Relaxed crystal structures

La3BeAlS7 (P63), relaxed in r2SCAN:
{"group": "P6_3", "cell": {"a": 10.198, "c": 5.989}, "sites": [["La", "6c", 0.1411, 0.3916, 0], ["Be", "2b", "1/3", "2/3", 0.4126], ["Al", "2a", 0, 0, 0.2956], ["S", "2b", "1/3", "2/3", 0.7633], ["S", "6c", 0.0785, 0.2153, 0.5527], ["S", "6c", 0.1125, 0.5925, 0.2845]]}

La3BeScS7 (P63), relaxed in r2SCAN:
{"group": "P6_3", "cell": {"a": 10.244, "c": 6.107}, "sites": [["La", "6c", 0.1398, 0.3942, 0], ["Be", "2b", "1/3", "2/3", 0.4121], ["Sc", "2a", 0, 0, 0.2916], ["S", "2b", "1/3", "2/3", 0.7605], ["S", "6c", 0.082, 0.2292, 0.5438], ["S", "6c", 0.1141, 0.5938, 0.2819]]}

La3ZnAlS7 (P63), relaxed in r2SCAN:
{"group": "P6_3", "cell": {"a": 10.277, "c": 6.118}, "sites": [["La", "6c", 0.1377, 0.3752, 0], ["Zn", "2a", 0, 0, 0.0635], ["Al", "2b", "1/3", "2/3", 0.4189], ["S", "2b", "1/3", "2/3", 0.7827], ["S", "6c", 0.0927, 0.2486, 0.5334], ["S", "6c", 0.1037, 0.5831, 0.2723]]}

La3CdAlS7 (P63), relaxed in r2SCAN:
{"group": "P6_3", "cell": {"a": 10.26, "c": 6.2}, "sites": [["La", "6c", 0.1405, 0.3775, 0], ["Cd", "2a", 0, 0, 0.2839], ["Al", "2b", "1/3", "2/3", 0.4206], ["S", "2b", "1/3", "2/3", 0.7811], ["S", "6c", 0.095, 0.2481, 0.5484], ["S", "6c", 0.1037, 0.5825, 0.273]]}

La3BeInS7 (P63), relaxed in r2SCAN:
{"group": "P6_3", "cell": {"a": 10.202, "c": 6.212}, "sites": [["La", "6c", 0.1416, 0.3947, 0], ["Be", "2b", "1/3", "2/3", 0.4124], ["In", "2a", 0, 0, 0.2942], ["S", "2b", "1/3", "2/3", 0.759], ["S", "6c", 0.0871, 0.2364, 0.5524], ["S", "6c", 0.1133, 0.5916, 0.282]]}

La3BeAlS7 (P63), relaxed in r2SCAN:
{"group": "P6_3", "cell": {"a": 9.996, "c": 6.429}, "sites": [["La", "6c", 0.153, 0.376, 0], ["Be", "2a", 0, 0, 0.3926], ["Al", "2b", "1/3", "2/3", 0.5763], ["S", "2b", "1/3", "2/3", 0.2261], ["S", "6c", 0.0964, 0.2313, 0.4184], ["S", "6c", 0.0966, 0.5707, 0.7188]]}
